Relaxed surfaces of AsLa7Ti8Sb8O48 (P1)

Miller indices refer to the conventional cell with roughly a = 10.5 Å, b = 8.9 Å, c = 10.2 Å, alpha = 90.0°, beta = 92.2°, gamma = 90.0°. A slab's termination, or an adsorbate's site, needn't be the most stable one. Unless it was free, the lattice is the bulk crystal's, which may come from another functional.

A (001) slab (2 As, 14 La, 96 O, 16 Sb and 16 Ti atoms), relaxed in r2SCAN with the first 76 atoms held:
144
Lattice="8.9367 0 0 0.0713 10.5886 0 0 0 35.9302" pbc="T T F"
La 8.588 0.203 12.928
La 4.815 2.761 12.936
La 8.609 5.493 12.916
La 4.842 8.242 12.955
O 8.952 3.59 14.307
O 2.891 3.728 14.273
O 6.308 4.183 14.303
O 4.425 6.267 14.337
O 1.542 6.377 14.305
O 2.96 9.011 14.294
O 4.42 0.869 14.366
O 1.5 1.036 14.371
O 7.112 1.508 14.404
O 7.164 6.843 14.387
O 8.978 8.903 14.413
O 6.408 9.486 14.519
Ti 2.963 5.399 15.238
Sb 1.469 2.766 15.33
Sb 1.545 8.082 15.341
Ti 2.91 0.121 15.413
Sb 5.951 5.714 15.509
Sb 5.923 0.489 15.61
Ti 7.447 3.1 15.62
Ti 7.464 8.309 15.631
O 2.759 1.768 16.425
O 8.86 2.368 16.512
O 1.843 4.345 16.496
O 7.381 4.81 16.543
O 4.471 4.906 16.475
O 2.646 6.92 16.504
O 6.017 7.416 16.546
O 8.928 7.57 16.543
O 5.98 2.196 16.576
O 1.994 9.572 16.559
O 4.548 10.245 16.591
O 7.39 10.084 16.865
La 0.394 5.63 17.947
La 4.028 8.323 17.929
La 3.978 3.077 17.983
As 8.492 0.138 18.18
O 7.314 1.056 19.28
O 8.699 9.223 19.292
O 4.425 1.153 19.405
O 1.872 1.837 19.37
O 8.787 3.783 19.418
O 5.932 3.9 19.398
O 2.499 4.487 19.39
O 4.389 6.443 19.43
O 7.294 6.563 19.411
O 1.731 7.087 19.38
O 5.902 9.158 19.447
O 2.714 9.658 19.451
Sb 5.808 0.277 20.44
Ti 7.363 3.02 20.381
Sb 5.849 5.611 20.398
Ti 7.293 8.21 20.403
Ti 2.821 0.71 20.521
Sb 1.431 8.667 20.525
Sb 1.426 3.323 20.593
Ti 2.862 6.001 20.673
O 6.281 1.868 21.52
O 8.877 7.846 21.472
O 1.423 10.367 21.504
O 2.823 2.387 21.642
O 8.872 2.484 21.55
O 7.053 4.521 21.555
O 1.431 5.045 21.598
O 4.305 5.098 21.562
O 6.207 7.165 21.623
O 2.807 7.679 21.607
O 7.01 9.786 21.647
O 4.34 10.504 21.623
La 8.491 5.887 23.042
La 8.47 0.597 23.055
La 4.697 3.155 23.063
La 4.723 8.636 23.082
La 0.401 5.266 8.267
As 0.063 0.082 8.556
O 4.5 0.708 9.246
O 8.842 3.308 9.247
O 6.203 3.618 9.22
O 2.346 4.1 9.167
O 6.288 8.887 9.243
O 4.427 6 9.257
O 7.456 6.219 9.284
O 1.659 6.688 9.331
O 2.737 9.254 9.317
O 7.545 0.818 9.36
O 1.365 1.048 9.382
O 8.98 9.086 9.435
Sb 5.909 5.265 10.233
Ti 3.023 0.201 10.267
Ti 7.357 2.687 10.32
Ti 7.421 7.922 10.34
Sb 5.98 10.494 10.282
Ti 3.011 5.557 10.399
Sb 1.452 2.906 10.494
Sb 1.62 8.277 10.563
O 2.914 1.954 11.292
O 6.244 1.525 11.391
O 4.385 4.637 11.392
O 6.25 6.846 11.428
O 8.984 7.466 11.421
O 8.901 2.189 11.531
O 7.102 4.219 11.473
O 1.487 4.62 11.465
O 2.974 7.19 11.486
O 4.445 10.027 11.452
O 7.072 9.441 11.594
O 1.662 9.907 11.613
O 6.168 4.561 24.437
O 6.986 1.931 24.529
O 2.834 4.085 24.539
O 4.289 6.637 24.529
O 7.081 7.231 24.544
O 6.206 9.852 24.514
O 4.248 1.293 24.577
O 1.39 1.473 24.591
O 8.87 4.068 24.553
O 1.422 6.773 24.568
O 2.847 9.397 24.564
O 8.906 9.366 24.597
Ti 2.816 5.808 25.439
Ti 2.759 0.514 25.511
Sb 1.333 3.194 25.602
Sb 5.886 6.126 25.614
Sb 1.368 8.474 25.621
Sb 5.853 0.827 25.683
Ti 7.353 3.529 25.808
Ti 7.402 8.814 25.856
O 2.56 2.096 26.733
O 5.819 2.548 26.719
O 8.731 2.762 26.719
O 4.395 5.458 26.74
O 2.614 7.372 26.711
O 5.858 7.824 26.709
O 4.354 0.169 26.808
O 1.972 4.659 26.799
O 7.078 5.093 26.766
O 8.781 8.045 26.76
O 2.009 9.932 26.841
O 7.123 10.383 26.826
La 3.978 3.507 27.669
La 4.027 8.767 27.679

A (001) slab (2 As, 14 La, 96 O, 16 Sb and 16 Ti atoms), relaxed in r2SCAN with the first 88 atoms held:
144
Lattice="8.9367 0 0 0.0713 10.5886 0 0 0 37.0939" pbc="T T F"
La 8.588 0.203 12.695
La 4.815 2.761 12.703
La 8.609 5.493 12.683
La 4.842 8.242 12.722
O 2.891 3.728 14.039
O 4.42 0.869 14.132
O 1.5 1.036 14.138
O 8.952 3.59 14.074
O 6.308 4.183 14.07
O 4.425 6.267 14.104
O 1.542 6.377 14.072
O 2.96 9.011 14.061
O 7.112 1.508 14.171
O 7.164 6.843 14.153
O 8.978 8.903 14.179
O 6.408 9.486 14.285
Ti 2.963 5.399 15.004
Sb 1.469 2.766 15.097
Sb 1.545 8.082 15.107
Ti 2.91 0.121 15.18
Sb 5.951 5.714 15.276
Sb 5.923 0.489 15.376
Ti 7.447 3.1 15.387
Ti 7.464 8.309 15.398
O 2.759 1.768 16.192
O 4.471 4.906 16.242
O 5.98 2.196 16.342
O 8.86 2.368 16.278
O 1.843 4.345 16.262
O 7.381 4.81 16.31
O 2.646 6.92 16.271
O 6.017 7.416 16.313
O 8.928 7.57 16.309
O 1.994 9.572 16.326
O 4.548 10.245 16.357
O 7.39 10.084 16.632
La 0.394 5.63 17.713
La 4.028 8.323 17.696
La 3.978 3.077 17.75
As 8.492 0.138 17.947
O 7.314 1.056 19.047
O 1.872 1.837 19.137
O 1.731 7.087 19.147
O 8.699 9.223 19.059
O 4.425 1.153 19.172
O 8.787 3.783 19.185
O 5.932 3.9 19.165
O 2.499 4.487 19.157
O 4.389 6.443 19.197
O 7.294 6.563 19.178
O 5.902 9.158 19.214
O 2.714 9.658 19.218
Ti 7.363 3.02 20.148
Sb 5.808 0.277 20.206
Sb 5.849 5.611 20.165
Ti 7.293 8.21 20.17
Ti 2.821 0.71 20.288
Sb 1.431 8.667 20.292
Sb 1.426 3.323 20.36
Ti 2.862 6.001 20.44
O 8.877 7.846 21.238
O 6.281 1.868 21.286
O 8.872 2.484 21.317
O 7.053 4.521 21.322
O 4.305 5.098 21.329
O 1.423 10.367 21.271
O 2.823 2.387 21.409
O 1.431 5.045 21.365
O 6.207 7.165 21.39
O 2.807 7.679 21.374
O 7.01 9.786 21.413
O 4.34 10.504 21.39
La 8.47 0.597 22.821
La 4.697 3.155 22.83
La 8.491 5.887 22.809
La 4.723 8.636 22.849
O 8.834 3.984 24.2
O 2.773 4.122 24.166
O 6.19 4.577 24.196
O 4.306 6.661 24.231
O 1.423 6.771 24.199
O 2.842 9.405 24.188
O 4.301 1.262 24.259
O 1.382 1.43 24.264
O 6.994 1.902 24.298
O 7.045 7.237 24.28
O 8.86 9.297 24.306
O 6.289 9.88 24.412
As 0.057 0.123 8.322
O 7.268 6.369 8.982
O 6.246 8.991 8.994
O 4.512 0.732 9.062
O 8.865 3.311 9.057
O 6.095 3.623 9.055
O 4.351 5.989 9.123
O 7.566 0.853 9.155
O 1.362 0.998 9.202
O 2.59 4.024 9.173
O 8.981 9.126 9.234
O 2.728 9.197 9.177
Ti 7.384 7.903 9.933
Ti 3.076 0.256 10.044
Ti 7.407 2.761 9.988
Sb 5.957 5.324 9.982
Sb 6.023 10.538 10.126
Sb 1.408 2.912 10.262
Ti 3.101 5.373 10.357
Sb 1.557 8.413 10.459
O 0.072 7.347 11.027
O 2.884 1.926 11.089
O 6.264 1.566 11.194
O 7.167 4.301 11.211
O 6.212 6.908 11.205
O 2.831 7.144 11.165
O 1.504 4.59 11.329
O 4.474 4.679 11.332
O 4.443 10.048 11.26
O 8.912 2.184 11.365
O 7.095 9.446 11.39
O 1.657 9.951 11.541
Ti 2.863 5.812 25.001
Ti 2.82 0.497 25.238
Sb 1.332 3.155 25.236
Sb 1.402 8.505 25.192
Sb 5.914 6.139 25.392
Sb 5.85 0.843 25.52
Ti 7.375 3.517 25.482
Ti 7.346 8.838 25.634
O 2.546 7.298 26.306
O 2.603 2.15 26.378
O 8.768 2.818 26.449
O 4.401 5.372 26.4
O 5.865 2.592 26.509
O 1.887 4.705 26.484
O 7.235 5.168 26.499
O 5.869 7.799 26.524
O 8.87 7.963 26.487
O 2.001 9.887 26.498
O 4.333 0.163 26.576
O 7.172 10.378 26.649
La 4.01 3.469 27.442
La 3.812 8.625 27.667
La 0.852 6.363 27.836
O 2.399 7.367 28.934

A (011) slab (2 As, 14 La, 96 O, 16 Sb and 16 Ti atoms), relaxed in r2SCAN with the first 60 atoms held:
144
Lattice="10.5889 0 0 0.333 13.5862 0 0 0 27.7843" pbc="T T F"
O 8.554 7.056 11.244
O 3.352 7.055 11.29
Sb 0.077 2.103 11.599
Sb 5.332 2.138 11.575
Sb 2.829 8.985 11.644
Sb 8.146 8.966 11.607
O 9.877 3.968 11.944
O 4.37 3.832 11.989
O 1.891 10.704 11.996
O 7.174 10.698 11.957
As 0.198 5.578 12.093
La 5.289 6.286 12.535
La 2.648 12.959 12.51
La 8.128 12.981 12.505
Ti 2.723 3.085 12.642
Ti 5.503 10.019 12.646
O 3.775 1.456 12.651
O 9.072 1.607 12.663
Ti 7.912 3.171 12.705
O 6.564 8.339 12.655
Ti 10.781 9.876 12.75
O 1.337 8.369 12.783
O 1.7 4.846 12.944
O 7.14 4.835 13.12
O 4.625 11.66 13.13
O 6.414 2.082 13.249
O 3.984 8.857 13.245
O 10.024 11.66 13.173
O 1.149 1.962 13.252
O 9.135 9.014 13.303
O 3.077 3.346 14.536
O 3.824 6.102 14.481
O 6.696 12.951 14.522
O 8.438 3.308 14.612
O 9.073 6.227 14.605
O 5.985 10.104 14.597
O 0.647 10.045 14.704
O 1.393 12.833 14.713
Sb 2.246 5.042 15.012
Sb 7.589 5.012 15.081
O 6.418 6.618 15.072
Sb 10.393 11.737 15.125
Sb 5.168 11.807 15.052
O 1.245 6.693 15.247
La 2.572 8.71 15.219
La 7.818 8.659 15.244
O 4.031 13.447 15.202
O 9.366 13.423 15.202
La 5.038 1.927 15.305
La 10.328 1.927 15.325
O 0.546 4.299 15.651
O 5.868 4.258 15.745
O 8.686 11.047 15.802
O 3.466 11.07 15.784
Ti 10.193 6.007 16.086
Ti 4.901 5.898 16.191
Ti 2.563 12.713 16.248
Ti 7.772 12.734 16.254
O 6.939 1.127 16.498
O 4.449 7.84 16.498
O 9.201 0.207 7.829
O 5.994 4.148 7.84
O 8.766 10.964 7.843
O 3.91 0.182 7.852
O 0.654 4.093 7.918
O 6.734 7.001 7.917
O 3.51 10.945 7.903
O 1.478 6.805 8.061
O 1.41 0.692 8.441
O 6.683 0.673 8.386
Sb 5.351 5.785 8.545
Sb 2.815 12.584 8.543
Sb 8.1 12.601 8.511
Sb 10.574 5.704 8.639
O 9.574 7.407 8.573
O 4.226 7.481 8.551
La 2.546 2.877 8.696
La 7.767 2.863 8.712
La 5.362 9.69 8.742
La 10.557 9.696 8.793
O 3.575 5.103 9.045
O 1.012 11.931 8.964
O 6.314 11.932 9.003
O 8.78 5.073 9.079
Ti 5.054 0.108 9.345
Ti 10.345 0.148 9.3
Ti 2.693 6.898 9.468
Ti 7.894 6.876 9.506
O 4.567 1.993 9.761
O 9.826 1.993 9.81
O 7.407 8.806 9.781
O 2.021 8.711 9.857
O 6.257 5.955 10.235
O 3.761 12.828 10.212
O 9.066 12.796 10.167
O 0.929 5.694 10.387
O 1.779 2.869 10.906
O 7.04 2.964 10.928
O 4.529 9.758 10.91
O 9.858 9.738 10.959
O 0.526 0.249 11.126
O 5.912 0.31 11.113
O 1.582 0.977 16.584
O 9.679 7.857 16.556
O 3.216 5.125 16.738
O 8.535 5.106 16.794
O 6.06 11.956 16.794
O 0.764 11.731 16.937
O 4.02 2.122 17.483
O 9.341 2.13 17.536
O 1.612 8.743 17.456
O 6.85 8.935 17.52
O 5.789 6.156 17.832
O 0.329 6.119 17.903
O 8.414 12.983 17.913
O 3.288 12.957 17.957
Sb 5.192 8.017 18.331
Sb 2.325 1.267 18.419
Sb 7.646 1.311 18.365
Sb 10.488 7.996 18.355
O 1.487 3.056 18.575
O 9.756 9.875 18.579
O 6.728 3.063 18.673
O 4.256 9.749 18.727
As 10.762 11.457 18.747
Ti 2.466 9.05 19.043
Ti 4.884 2.447 19.121
La 2.357 5.174 19.061
La 7.962 5.179 19.074
La 5.386 12.131 19.081
O 6.019 0.664 19.226
Ti 10.208 2.348 19.224
O 3.557 7.345 19.164
Ti 7.686 9.181 19.177
O 8.879 7.529 19.315
O 1.655 10.732 19.336
O 0.741 0.771 19.385
O 4.238 3.99 19.691
O 9.774 4.045 19.763
O 7.117 10.731 19.752
O 3.612 1.237 19.88
O 8.754 1.439 19.938
O 1.151 7.964 19.863
O 6.385 8.017 19.871

A (01-1) slab (2 As, 14 La, 96 O, 16 Sb and 16 Ti atoms), relaxed in r2SCAN with the first 59 atoms held:
144
Lattice="10.5889 0 0 0.4533 13.4262 0 0 0 29.9753" pbc="T T F"
O 6.867 6.025 12.091
La 8.332 10.731 12.125
O 4.498 12.739 12.072
La 0.192 3.946 12.196
La 5.492 3.965 12.192
La 3.086 10.762 12.172
O 9.648 12.701 12.235
O 9.936 1.648 12.638
O 2.238 8.391 12.583
O 4.595 1.694 12.685
O 7.496 8.385 12.665
Ti 3.176 6.752 13.01
Ti 0.706 13.358 13.022
Ti 8.366 6.7 13.104
Ti 5.563 0.053 13.151
O 1.16 11.44 13.433
O 8.892 4.825 13.477
O 3.53 4.905 13.505
O 6.499 11.553 13.478
O 1.952 0.782 13.749
O 7.234 0.821 13.738
O 4.823 7.493 13.671
O 10.33 7.554 13.8
O 6.321 3.819 14.56
O 0.999 3.918 14.589
O 3.979 10.496 14.584
O 9.199 10.475 14.563
O 7.593 6.495 14.806
O 2.154 6.672 14.795
O 5.139 13.202 14.839
O 10.537 13.16 14.844
Sb 2.699 4.644 15.247
Sb 8.042 4.572 15.226
Sb 10.906 11.233 15.164
Sb 5.682 11.314 15.224
As 0.651 7.607 15.415
O 1.302 9.366 15.396
O 3.678 2.92 15.579
O 8.969 2.859 15.595
O 6.576 9.591 15.628
La 2.708 0.553 16.051
La 8.188 0.561 16.072
Ti 5.355 3.581 16.243
O 4.277 5.303 16.233
La 5.743 7.256 16.173
O 1.906 11.778 16.2
Ti 10.646 3.699 16.338
Ti 3.077 10.24 16.272
Ti 8.285 10.236 16.293
O 7.21 11.982 16.293
O 9.526 5.195 16.373
O 0.842 1.914 16.711
O 6.248 1.959 16.752
O 6.871 4.78 16.819
O 3.806 8.588 16.781
O 9.007 8.633 16.777
O 9.879 11.366 16.846
O 1.699 4.616 16.914
O 4.544 11.369 16.87
O 1.188 9.826 7.73
O 6.575 9.355 7.836
O 7.473 12.134 7.805
O 3.681 2.761 7.891
O 8.899 2.796 7.884
O 4.574 5.481 7.928
O 10.003 5.452 7.859
O 1.026 2.156 8.426
Sb 10.495 3.731 8.479
Sb 8.061 10.495 8.477
Sb 5.179 3.809 8.564
O 9.16 8.827 8.552
Sb 2.829 10.171 8.562
O 3.836 8.552 8.71
O 6.187 2.092 8.752
O 4.404 11.157 8.878
O 6.873 4.477 9.317
La 8.446 6.313 9.344
Ti 2.584 2.567 9.382
Ti 7.932 2.635 9.447
O 1.535 4.38 9.413
La 2.927 6.223 9.436
Ti 5.595 9.237 9.358
La 5.993 13.2 9.404
Ti 10.7 9.56 9.531
O 9.58 11.059 9.601
O 0.896 7.778 9.905
O 3.476 0.992 10.012
O 8.523 1.018 10.016
O 6.422 7.706 10.008
O 9.446 3.9 10.14
O 6.895 10.574 10.063
O 4.109 3.879 10.189
O 1.851 10.402 10.166
O 4.923 9.323 11.312
O 2.001 2.551 11.371
O 4.261 6.52 11.401
O 10.228 9.337 11.431
O 7.352 2.681 11.499
O 9.537 6.553 11.514
O 7.081 13.217 11.467
O 1.874 13.072 11.554
O 1.627 6.02 11.933
Sb 0.543 7.667 11.882
Sb 5.793 7.695 11.943
Sb 2.881 0.915 11.968
Sb 8.201 0.966 11.97
O 4.106 0.713 18.092
O 7.07 7.335 18.148
O 9.426 0.63 18.177
O 10.122 3.467 18.221
O 4.885 3.556 18.187
O 1.85 7.232 18.155
O 2.454 10.202 18.158
O 7.861 10.283 18.236
Sb 0.415 1.775 18.61
Sb 5.654 1.824 18.73
O 1.521 0.174 18.763
Sb 3.297 8.538 18.794
Sb 8.659 8.547 18.771
La 8.122 4.874 18.89
La 2.955 4.975 18.896
La 5.857 11.446 18.888
La 0.486 11.458 18.928
O 6.758 0.109 18.957
O 4.395 6.87 18.975
O 9.561 6.839 19.188
O 4.983 9.273 19.428
O 10.345 9.285 19.378
O 7.366 2.513 19.469
Ti 8.384 0.655 19.748
O 1.813 2.747 19.704
Ti 0.829 7.342 19.7
Ti 6.129 7.457 19.793
Ti 3.2 0.508 19.96
O 4.21 12.339 20.246
O 1.319 5.774 20.317
O 6.591 5.86 20.337
O 7.51 8.583 20.348
O 4.635 1.658 20.376
O 2.197 8.49 20.384
O 9.393 12.58 20.36
O 10.167 1.743 20.451
As 1.104 2.315 21.391
O 2.001 0.867 21.474

A (10-1) slab (2 As, 14 La, 96 O, 16 Sb and 16 Ti atoms), relaxed in r2SCAN with the first 60 atoms held:
144
Lattice="8.9367 0 0 0.1895 14.3694 0 0 0 29.5254" pbc="T T F"
Ti 3.028 1.601 11.88
O 7.289 7.252 11.876
O 2.23 14.356 11.891
La 4.934 5.22 11.983
La 4.265 12.504 11.983
O 7.23 3.297 12.142
O 1.968 10.605 12.142
Sb 6.042 1.725 12.279
O 1.667 7.593 12.276
O 4.542 7.657 12.288
Ti 3.099 8.924 12.294
O 4.595 0.442 12.388
O 7.437 0.134 12.47
O 0.134 4.842 13.54
O 3.009 4.965 13.613
O 6.138 12.027 13.649
O 8.936 12.183 13.585
Sb 1.587 3.537 13.685
Ti 7.53 10.681 13.659
O 2.877 2.057 13.759
O 6.443 9.08 13.788
La 8.727 7.173 13.894
As 8.8 14.033 13.855
O 6.426 5.266 13.955
O 2.95 12.379 14.004
Ti 7.566 3.569 14.126
O 3.043 9.455 14.139
Sb 1.667 10.919 14.067
O 6.098 2.254 14.167
O 0.042 2.422 14.243
O 0.177 9.67 14.16
O 7.622 13.909 15.282
O 4.543 6.72 15.448
O 4.733 13.89 15.44
Ti 3.082 5.47 15.475
O 1.66 6.821 15.503
O 1.962 3.836 15.625
Sb 6.116 12.539 15.556
O 7.246 10.923 15.652
La 4.096 1.887 15.787
O 1.99 0.03 15.897
Sb 6.069 5.502 15.89
O 7.282 7.094 15.889
La 4.96 9.095 15.859
Ti 3.129 12.789 15.919
O 7.499 4.131 15.986
O 4.589 4.248 16.006
O 1.66 11.435 15.96
O 4.577 11.449 16.141
O 8.905 1.378 17.302
Ti 7.482 0.157 17.448
O 6.05 1.474 17.37
O 2.764 5.657 17.445
Sb 1.664 7.301 17.439
O 0.16 8.537 17.359
O 3.078 8.697 17.351
O 6.589 12.907 17.444
La 0.512 3.725 17.56
La 8.778 10.924 17.637
O 2.617 1.897 17.779
O 4.551 6.215 7.726
O 4.826 13.369 7.812
O 2.358 10.571 8.028
O 6.932 3.36 8.075
O 7.325 6.402 8.084
O 2.021 13.57 8.066
Sb 5.959 4.992 8.24
Ti 3.225 12.119 8.212
La 4.062 8.652 8.446
O 4.892 10.931 8.424
O 7.79 11.174 8.426
O 4.344 3.805 8.481
O 2.171 6.912 8.458
O 7.269 14.065 8.501
La 5.098 1.469 8.568
O 1.534 4.07 8.556
Sb 6.297 12.29 8.572
Ti 2.901 5.106 8.653
Ti 7.541 6.996 9.838
O 8.971 8.249 9.8
O 0.163 1.037 9.889
O 3.136 1.093 9.861
O 6.049 8.29 9.88
La 0.602 10.592 9.931
Sb 1.84 14.143 9.927
O 2.946 12.391 10.035
La 8.713 3.44 10.056
O 6.356 5.291 10.115
Sb 1.577 7.082 10.349
O 2.695 8.743 10.302
Ti 7.78 14.143 10.3
O 6.521 1.398 10.389
O 0.109 5.809 10.432
O 0.293 12.949 10.404
O 3.01 5.655 10.482
O 6.269 12.818 10.455
O 4.541 2.839 11.586
O 4.626 10.092 11.69
O 1.63 2.975 11.771
Sb 6.104 8.814 11.819
O 7.525 10.215 11.778
Sb 1.544 0.226 17.805
O 6.127 6.01 17.835
Ti 7.581 7.276 17.769
O 0.242 13.327 17.841
O 0.097 6.091 17.879
O 6.524 8.921 17.906
O 3.155 13.213 17.926
O 7.455 3.424 19.071
O 1.736 10.533 19.176
O 7.14 0.362 19.332
Sb 5.994 2.025 19.286
O 4.517 3.267 19.252
O 4.643 10.415 19.266
O 1.887 3.759 19.53
O 1.802 7.509 19.491
Ti 3.183 9.198 19.473
La 4.265 5.603 19.633
O 7.361 10.933 19.558
La 4.976 12.81 19.586
O 1.458 0.757 19.735
O 4.462 0.827 19.802
Ti 2.967 2.03 19.793
O 7.809 7.762 19.802
Sb 6.2 9.278 19.814
O 4.734 7.967 19.896
O 0.365 12.565 20.649
O 0.09 5.513 20.738
As 0.362 7.301 20.756
Ti 7.453 4.024 20.87
O 6.14 5.096 21.035
Sb 1.804 11.26 21.008
O 6.681 2.245 21.136
O 3.258 12.438 21.109
La 8.443 0.333 21.227
O 2.818 9.567 21.201
Sb 1.602 4.127 21.405
Ti 7.749 11.359 21.408
O 2.676 2.484 21.559
O 6.527 9.865 21.611
O 2.837 5.482 21.662
O 6.962 12.926 21.679
O 8.947 3.267 22.003
O 0.394 10.618 22.178
